Relaxed structures: F-43m BeTe(110) on R-3m Th3N4(0001)

6 cells of BeTe(110) on 10 of Th3N4(0001), with [1-1-2] along [10-10]; the film is strained by −1.0% and −3.0% in the plane and +1.3% along its normal. The learned potential PET-MAD placed the film on the substrate, for up to three pairs of terminations. DFT then relaxed up to 6 Å on each side of the interface, with the rest of the substrate held and the rest of the film rigid, and the same atoms of each slab alone.

The interface (60 Be, 80 N, 60 Te and 60 Th atoms), relaxed in r2SCAN+rVV10:
260
Lattice="0 6.7065 0 -19.3601 0 0 0 0 50.4" pbc="T T F"
N -17.441 1.102 6.812
N -13.569 1.102 6.812
N -9.697 1.102 6.812
N -5.825 1.102 6.812
N -1.953 1.102 6.812
N -15.505 4.456 6.812
N -11.633 4.456 6.812
N -7.761 4.456 6.812
N -3.889 4.456 6.812
N -0.017 4.456 6.812
Th -15.505 2.219 7.383
Th -11.633 2.219 7.383
Th -7.761 2.219 7.383
Th -3.889 2.219 7.383
Th -0.017 2.219 7.383
Th -17.441 5.572 7.383
Th -13.569 5.572 7.383
Th -9.697 5.572 7.383
Th -5.825 5.572 7.383
Th -1.953 5.572 7.383
N -17.419 3.352 9.205
N -13.547 3.352 9.205
N -9.675 3.352 9.205
N -5.803 3.352 9.205
N -1.931 3.352 9.205
N -19.355 6.705 9.205
N -15.483 6.705 9.205
N -11.611 6.705 9.205
N -7.739 6.705 9.205
N -3.867 6.705 9.205
Th -17.439 1.105 10.415
Th -13.567 1.105 10.415
Th -9.694 1.105 10.415
Th -5.823 1.105 10.415
Th -1.95 1.105 10.415
Th -15.503 4.458 10.415
Th -11.631 4.458 10.415
Th -7.759 4.458 10.415
Th -3.886 4.458 10.415
Th -0.015 4.458 10.415
N -15.488 2.236 11.599
N -11.616 2.236 11.599
N -7.744 2.236 11.599
N -3.872 2.236 11.599
N 0 2.236 11.599
N -17.424 5.589 11.599
N -13.552 5.589 11.599
N -9.68 5.589 11.599
N -5.808 5.589 11.599
N -1.936 5.589 11.599
Th -15.488 0 13.442
Th -11.616 0 13.442
Th -7.744 0 13.442
Th -3.872 0 13.442
Th 0 0 13.442
Th -17.424 3.353 13.442
Th -13.552 3.353 13.442
Th -9.68 3.353 13.442
Th -5.808 3.353 13.442
Th -1.936 3.353 13.442
N -17.424 1.118 14.018
N -13.552 1.118 14.018
N -9.68 1.118 14.018
N -5.808 1.118 14.018
N -1.936 1.118 14.018
N -15.488 4.471 14.018
N -11.616 4.471 14.018
N -7.744 4.471 14.018
N -3.872 4.471 14.018
N 0 4.471 14.018
N -15.488 0 15.894
N -11.616 0 15.894
N -7.744 0 15.894
N -3.872 0 15.894
N 0 0 15.894
N -17.424 3.353 15.894
N -13.552 3.353 15.894
N -9.68 3.353 15.894
N -5.808 3.353 15.894
N -1.936 3.353 15.894
Th -17.424 1.118 16.469
Th -13.552 1.118 16.469
Th -9.68 1.118 16.469
Th -5.808 1.118 16.469
Th -1.936 1.118 16.469
Th -15.488 4.471 16.469
Th -11.616 4.471 16.469
Th -7.744 4.471 16.469
Th -3.872 4.471 16.469
Th 0 4.471 16.469
N -15.488 2.236 18.313
N -11.616 2.236 18.313
N -7.744 2.236 18.313
N -3.872 2.236 18.313
N 0 2.236 18.313
N -17.424 5.589 18.313
N -13.552 5.589 18.313
N -9.68 5.589 18.313
N -5.808 5.589 18.313
N -1.936 5.589 18.313
Th -9.698 3.344 19.398
Th -15.454 0.056 19.487
Th -3.934 0.114 19.471
Th -17.385 3.371 19.464
Th -1.924 3.43 19.476
Th -7.728 6.633 19.521
Th -11.601 6.669 19.481
Th -13.426 3.304 19.627
Th -5.932 3.271 19.561
Th -19.306 6.688 19.605
N -5.796 1.045 20.456
N -7.9 4.24 20.582
N -11.465 4.522 20.639
N -13.531 0.853 20.686
N -19.269 4.16 20.726
N -9.95 1.359 20.813
N -17.062 1.372 20.856
N -15.871 4.729 20.997
N -2.288 1.688 21.06
N -3.613 5.101 21.145
N -0.018 0.108 21.943
N -7.823 6.643 21.954
N -13.522 3.294 22.13
N -5.792 3.377 22.203
Th -7.737 2.194 22.345
Th -13.564 5.639 22.429
Th -5.822 5.677 22.42
Th -11.533 2.1 22.47
Th -0.101 2.517 22.463
Th -9.693 5.478 22.506
Th -15.566 2.338 22.576
Th -17.418 5.661 22.568
Th -3.779 2.606 22.733
Th -2.141 6.097 22.717
N -11.627 6.582 23.013
N -15.363 0.197 23.36
N -9.438 3.299 23.449
N -1.749 4.054 23.418
N -4.367 0.482 23.511
N -17.599 3.357 23.591
Be -9.301 2.679 24.945
Be -15.476 6.614 24.949
Be -4.726 0.129 25.01
Be -17.857 2.696 25.029
Be -2.131 3.986 25.001
Te -8.095 0.141 25.083
Te -1.538 1.752 25.326
Te -14.61 4.358 25.331
Te -4.683 4.422 25.325
Te -17.809 0.167 25.448
Te -11.529 2.208 25.607
Be -12.349 4.335 25.903
Te -8.067 3.443 27.118
Te -4.784 1.114 27.249
Te -1.572 5.357 27.24
Be -8.747 5.76 27.203
Te -14.591 1.043 27.263
Be -5.636 3.376 27.295
Te -17.694 3.461 27.322
Be -2.373 0.911 27.403
Be -15.308 3.319 27.444
Be -18.568 5.687 27.416
Te -11.215 5.677 27.407
Be -12.233 1.109 27.56
Be -8.814 2.332 29.232
Be -15.324 0.016 29.323
Be -5.612 0.014 29.29
Te -8.026 0.051 29.301
Te -1.573 2.155 29.333
Be -18.53 2.271 29.319
Be -2.392 4.41 29.315
Te -4.824 4.452 29.323
Te -17.727 0.028 29.388
Te -11.246 2.262 29.402
Te -14.471 4.477 29.368
Be -12.06 4.496 29.371
Te -14.494 1.111 31.343
Be -12.074 1.136 31.344
Te -4.814 1.111 31.343
Be -2.393 1.136 31.344
Te -17.721 3.347 31.343
Te -8.04 3.347 31.343
Be -15.3 3.372 31.344
Be -5.62 3.372 31.344
Be -18.527 5.607 31.344
Te -11.267 5.582 31.343
Be -8.847 5.607 31.344
Te -1.587 5.582 31.343
Be -15.3 0.018 33.365
Be -5.62 0.018 33.365
Te -11.267 2.229 33.365
Te -1.587 2.229 33.365
Be -18.527 2.254 33.365
Be -8.847 2.254 33.365
Te -14.494 4.464 33.365
Be -12.074 4.489 33.365
Te -4.814 4.464 33.365
Be -2.393 4.489 33.365
Te -17.721 6.7 33.365
Te -8.04 6.7 33.365
Te -14.494 1.111 35.386
Be -12.074 1.136 35.387
Te -4.814 1.111 35.386
Be -2.393 1.136 35.387
Te -17.721 3.347 35.386
Te -8.04 3.347 35.386
Be -15.3 3.372 35.387
Be -5.62 3.372 35.387
Be -18.527 5.607 35.387
Te -11.267 5.582 35.386
Be -8.847 5.607 35.387
Te -1.587 5.582 35.386
Be -15.3 0.018 37.408
Be -5.62 0.018 37.408
Te -11.267 2.229 37.408
Te -1.587 2.229 37.408
Be -18.527 2.254 37.408
Be -8.847 2.254 37.408
Te -14.494 4.464 37.408
Be -12.074 4.489 37.408
Te -4.814 4.464 37.408
Be -2.393 4.489 37.408
Te -17.721 6.7 37.408
Te -8.04 6.7 37.408
Te -14.505 1.102 39.432
Be -12.085 1.127 39.397
Te -4.825 1.102 39.432
Be -2.405 1.127 39.397
Te -17.732 3.337 39.432
Te -8.052 3.337 39.432
Be -15.312 3.363 39.397
Be -5.632 3.363 39.397
Be -18.538 5.598 39.397
Te -11.278 5.573 39.432
Be -8.858 5.598 39.397
Te -1.598 5.573 39.432
Te -11.273 2.226 41.406
Te -1.593 2.226 41.406
Te -14.5 4.462 41.406
Te -4.82 4.462 41.406
Te -17.727 6.697 41.406
Te -8.046 6.697 41.406
Be -15.297 0.03 41.508
Be -5.617 0.03 41.508
Be -18.524 2.266 41.508
Be -8.844 2.266 41.508
Be -12.071 4.501 41.508
Be -2.391 4.501 41.508
Be -12.318 0.789 42.971
Be -2.638 0.789 42.971
Be -15.545 3.024 42.971
Be -5.865 3.024 42.971
Be -18.771 5.26 42.971
Be -9.091 5.26 42.971
Te -14.568 0.997 43.633
Te -4.888 0.997 43.633
Te -17.794 3.233 43.633
Te -8.114 3.233 43.633
Te -11.341 5.468 43.633
Te -1.661 5.468 43.633

The strained slab of F-43m BeTe(110) alone (60 Be and 60 Te atoms), relaxed in r2SCAN+rVV10:
120
Lattice="0 6.7065 0 -19.3601 0 0 0 0 32" pbc="T T F"
Te -11.309 2.171 6.742
Te -1.631 2.173 6.743
Te -14.536 4.407 6.742
Te -4.858 4.407 6.743
Te -17.763 6.642 6.742
Te -8.083 6.641 6.742
Be -18.74 1.963 7.405
Be -9.059 1.963 7.405
Be -12.285 4.199 7.406
Be -2.608 4.2 7.406
Be -15.513 6.435 7.406
Be -5.833 6.435 7.407
Be -12.041 1.204 8.867
Be -2.36 1.205 8.867
Be -15.266 3.44 8.867
Be -5.588 3.44 8.868
Be -18.494 5.676 8.867
Be -8.814 5.676 8.868
Te -14.47 1.166 8.969
Te -4.789 1.167 8.97
Te -17.696 3.402 8.969
Te -8.017 3.401 8.969
Te -11.243 5.636 8.969
Te -1.562 5.637 8.97
Te -17.699 0.042 10.943
Te -8.018 0.042 10.944
Te -11.245 2.277 10.944
Te -1.564 2.277 10.944
Te -14.471 4.513 10.944
Te -4.792 4.513 10.943
Be -15.278 0.068 10.979
Be -5.598 0.069 10.979
Be -18.503 2.304 10.98
Be -8.824 2.304 10.98
Be -12.051 4.54 10.98
Be -2.371 4.54 10.98
Te -14.462 1.168 12.969
Be -12.041 1.193 12.969
Te -4.782 1.168 12.969
Be -2.361 1.193 12.969
Te -17.688 3.404 12.969
Be -15.268 3.429 12.969
Te -8.008 3.404 12.969
Be -5.588 3.429 12.969
Te -11.235 5.639 12.969
Te -1.555 5.639 12.969
Be -18.495 5.664 12.969
Be -8.815 5.664 12.969
Te -17.688 0.05 14.99
Be -15.268 0.075 14.991
Te -8.008 0.05 14.99
Be -5.588 0.075 14.991
Be -18.495 2.311 14.991
Te -11.235 2.286 14.99
Be -8.815 2.311 14.991
Te -1.555 2.286 14.99
Te -14.462 4.521 14.99
Be -12.041 4.546 14.991
Te -4.782 4.521 14.99
Be -2.361 4.546 14.991
Te -14.462 1.168 17.012
Be -12.041 1.193 17.012
Te -4.782 1.168 17.012
Be -2.361 1.193 17.012
Te -17.688 3.404 17.012
Be -15.268 3.429 17.012
Te -8.008 3.404 17.012
Be -5.588 3.429 17.012
Te -11.235 5.639 17.012
Te -1.555 5.639 17.012
Be -18.495 5.664 17.012
Be -8.815 5.664 17.012
Te -17.688 0.05 19.033
Be -15.268 0.075 19.034
Te -8.008 0.05 19.033
Be -5.588 0.075 19.034
Be -18.495 2.311 19.034
Te -11.235 2.286 19.033
Be -8.815 2.311 19.034
Te -1.555 2.286 19.033
Te -14.462 4.521 19.033
Be -12.041 4.546 19.034
Te -4.782 4.521 19.033
Be -2.361 4.546 19.034
Be -12.053 1.184 21.022
Be -2.373 1.184 21.022
Be -15.279 3.42 21.022
Be -5.599 3.42 21.022
Be -18.506 5.655 21.022
Be -8.826 5.655 21.022
Te -14.473 1.159 21.057
Te -4.793 1.159 21.057
Te -17.699 3.394 21.057
Te -8.019 3.394 21.057
Te -11.246 5.63 21.057
Te -1.566 5.63 21.057
Te -17.694 0.048 23.031
Te -8.014 0.048 23.031
Te -11.241 2.283 23.031
Te -1.561 2.283 23.031
Te -14.468 4.519 23.031
Te -4.788 4.519 23.031
Be -15.265 0.087 23.134
Be -5.585 0.087 23.134
Be -18.492 2.323 23.134
Be -8.812 2.323 23.134
Be -12.039 4.558 23.134
Be -2.358 4.558 23.134
Be -12.286 0.846 24.597
Be -2.606 0.846 24.597
Be -15.513 3.081 24.597
Be -5.833 3.081 24.597
Be -18.739 5.317 24.597
Be -9.059 5.317 24.597
Te -14.536 1.054 25.258
Te -4.855 1.054 25.258
Te -17.762 3.29 25.258
Te -8.082 3.29 25.258
Te -11.309 5.525 25.258
Te -1.629 5.525 25.258
